Relaxed structures from a DFT study of HCOOH adsorbed on a free monolayer of WSe2

They can include metastable forms and reference structures, such as a clean host or a free molecule. Learned potentials proposed many of the starting structures, and made any amorphous part.

A slab (CH2O2Se32W16), relaxed in r2SCAN+rVV10 with the first atom held:
53
Lattice="13.1999 0 0 -6.5999 11.4314 0 0 0 20" pbc="T T F"
Se 1.65 0.953 5
Se 4.952 0.954 4.994
Se 8.251 0.954 4.994
Se 11.551 0.954 4.995
Se 0.001 3.813 4.994
Se 3.301 3.814 4.993
Se 6.601 3.813 4.994
Se 9.902 3.813 4.993
Se -1.649 6.671 4.995
Se 1.651 6.672 4.995
Se 4.95 6.671 4.993
Se 8.252 6.671 4.993
Se -3.3 9.528 4.996
Se 0.001 9.529 4.996
Se 3.303 9.529 4.996
Se 6.601 9.528 4.992
W -0.003 1.91 6.66
W 3.305 1.911 6.658
W 6.601 1.907 6.658
W 9.901 1.908 6.657
W -1.649 4.766 6.659
W 1.651 4.766 6.658
W 4.951 4.766 6.658
W 8.251 4.765 6.658
W -3.299 7.623 6.66
W 0.001 7.623 6.66
W 3.301 7.623 6.659
W 6.601 7.624 6.656
W -4.952 10.474 6.662
W -1.65 10.481 6.66
W 1.652 10.481 6.66
W 4.954 10.479 6.661
Se 1.654 0.955 8.316
Se 4.953 0.956 8.324
Se 8.252 0.956 8.323
Se 11.547 0.955 8.324
Se 0.001 3.816 8.324
Se 3.302 3.815 8.324
Se 6.601 3.813 8.322
Se 9.901 3.813 8.323
Se -1.649 6.67 8.324
Se 1.652 6.671 8.324
Se 4.952 6.671 8.322
Se 8.25 6.671 8.323
Se -3.299 9.526 8.326
Se 0.001 9.528 8.324
Se 3.303 9.528 8.326
Se 6.599 9.522 8.328
H 0.785 1.643 10.66
O 6.324 11.108 11.293
O 0.261 1.861 11.454
C -0.362 0.742 11.84
H 12.231 0.943 12.733

A slab (CH2O2Se32W16), relaxed in r2SCAN+rVV10 with the first atom held:
53
Lattice="13.1999 0 0 -6.5999 11.4314 0 0 0 20" pbc="T T F"
Se 1.65 0.953 5
Se 4.951 0.955 5.004
Se 8.249 0.954 5.005
Se 11.549 0.953 5.003
Se 0 3.81 5.002
Se 3.3 3.812 5.001
Se 6.6 3.81 5
Se 9.9 3.81 5.002
Se -1.651 6.668 5.001
Se 1.65 6.668 5.002
Se 4.949 6.669 5.002
Se 8.249 6.669 5.001
Se -3.301 9.525 5
Se 0.002 9.526 5.001
Se 3.299 9.527 5.003
Se 6.599 9.527 5.002
W 0 1.905 6.666
W 3.296 1.907 6.665
W 6.601 1.91 6.67
W 9.899 1.906 6.668
W -1.651 4.763 6.666
W 1.651 4.763 6.666
W 4.951 4.762 6.666
W 8.248 4.763 6.665
W -3.301 7.62 6.666
W 0 7.621 6.665
W 3.3 7.621 6.667
W 6.6 7.621 6.666
W -4.95 10.48 6.665
W -1.65 10.476 6.663
W 1.649 10.479 6.668
W 4.949 10.479 6.667
Se 1.649 0.953 8.331
Se 4.946 0.952 8.322
Se 8.25 0.953 8.334
Se 11.55 0.953 8.332
Se 0 3.811 8.331
Se 3.301 3.812 8.332
Se 6.601 3.815 8.333
Se 9.898 3.812 8.332
Se -1.65 6.668 8.33
Se 1.649 6.668 8.331
Se 4.95 6.668 8.331
Se 8.249 6.668 8.33
Se -3.3 9.526 8.329
Se -0.001 9.525 8.331
Se 3.3 9.526 8.332
Se 6.6 9.526 8.331
H 5.35 0.201 10.998
O 6.264 2.306 11.323
O 6.14 0.065 11.548
C 6.701 1.267 11.735
H 7.622 1.159 12.323

A slab (CH2O2Se32W16), relaxed in r2SCAN+rVV10 with the first atom held:
53
Lattice="13.1999 0 0 -6.5999 11.4314 0 0 0 20" pbc="T T F"
Se 1.65 0.953 5
Se 4.949 0.952 4.991
Se 8.249 0.951 4.993
Se 11.548 0.952 4.993
Se -0.001 3.81 4.994
Se 3.3 3.809 4.995
Se 6.598 3.811 4.992
Se 9.899 3.81 4.993
Se -1.65 6.668 4.993
Se 1.649 6.667 4.995
Se 4.948 6.668 4.994
Se 8.248 6.668 4.992
Se -3.3 9.526 4.993
Se -0.002 9.526 4.995
Se 3.298 9.525 4.994
Se 6.598 9.525 4.993
W -0.006 1.907 6.659
W 3.307 1.905 6.661
W 6.598 1.904 6.655
W 9.898 1.904 6.658
W -1.651 4.763 6.658
W 1.649 4.761 6.66
W 4.949 4.763 6.659
W 8.249 4.763 6.657
W -3.302 7.619 6.655
W -0.002 7.621 6.659
W 3.299 7.62 6.659
W 6.598 7.62 6.658
W -4.951 10.473 6.658
W -1.651 10.481 6.66
W 1.648 10.478 6.659
W 4.948 10.478 6.658
Se 1.649 0.954 8.316
Se 4.956 0.953 8.326
Se 8.247 0.953 8.322
Se 11.546 0.951 8.324
Se -0.003 3.811 8.324
Se 3.301 3.811 8.325
Se 6.599 3.809 8.322
Se 9.898 3.81 8.322
Se -1.652 6.668 8.322
Se 1.648 6.668 8.323
Se 4.949 6.668 8.323
Se 8.249 6.668 8.322
Se -3.299 9.521 8.32
Se -0.003 9.527 8.325
Se 3.298 9.526 8.323
Se 6.597 9.523 8.323
H -4.983 11.263 10.668
O -2.747 11.188 11.298
O -4.935 10.657 11.432
C -3.654 10.594 11.813
H -3.554 9.913 12.669

A slab (CH2O2Se32W16), relaxed in r2SCAN+rVV10 with the first atom held:
53
Lattice="13.1999 0 0 -6.5999 11.4314 0 0 0 20" pbc="T T F"
Se 1.65 0.953 5
Se 4.949 0.953 5.001
Se 8.25 0.953 5
Se 11.549 0.952 5.001
Se 0.001 3.81 5
Se 3.3 3.811 5.001
Se 6.599 3.811 5.002
Se 9.898 3.81 5
Se -1.651 6.668 4.998
Se 1.648 6.668 5.003
Se 4.949 6.668 5.003
Se 8.251 6.669 5.003
Se -3.3 9.525 5.001
Se -0.001 9.524 5.007
Se 3.3 9.525 5.001
Se 6.599 9.525 5.001
W 0 1.905 6.665
W 3.299 1.905 6.666
W 6.6 1.905 6.665
W 9.899 1.905 6.665
W -1.651 4.764 6.663
W 1.65 4.762 6.666
W 4.949 4.763 6.667
W 8.25 4.763 6.666
W -3.297 7.619 6.668
W -0.004 7.613 6.669
W 3.298 7.621 6.667
W 6.6 7.621 6.667
W -4.951 10.479 6.664
W -1.655 10.481 6.666
W 1.654 10.482 6.665
W 4.95 10.478 6.665
Se 1.649 0.952 8.33
Se 4.949 0.956 8.331
Se 8.25 0.955 8.331
Se 11.55 0.953 8.329
Se -0.002 3.81 8.329
Se 3.299 3.81 8.331
Se 6.6 3.811 8.331
Se 9.901 3.811 8.329
Se -1.652 6.661 8.334
Se 1.649 6.666 8.333
Se 4.95 6.668 8.331
Se 8.251 6.668 8.332
Se -3.305 9.526 8.329
Se 0.002 9.525 8.323
Se 3.301 9.527 8.331
Se 6.601 9.527 8.33
H -0.897 10.181 10.671
O -2.004 8.237 11.297
O -1.429 10.412 11.456
C -2.079 9.307 11.837
H -2.695 9.524 12.72
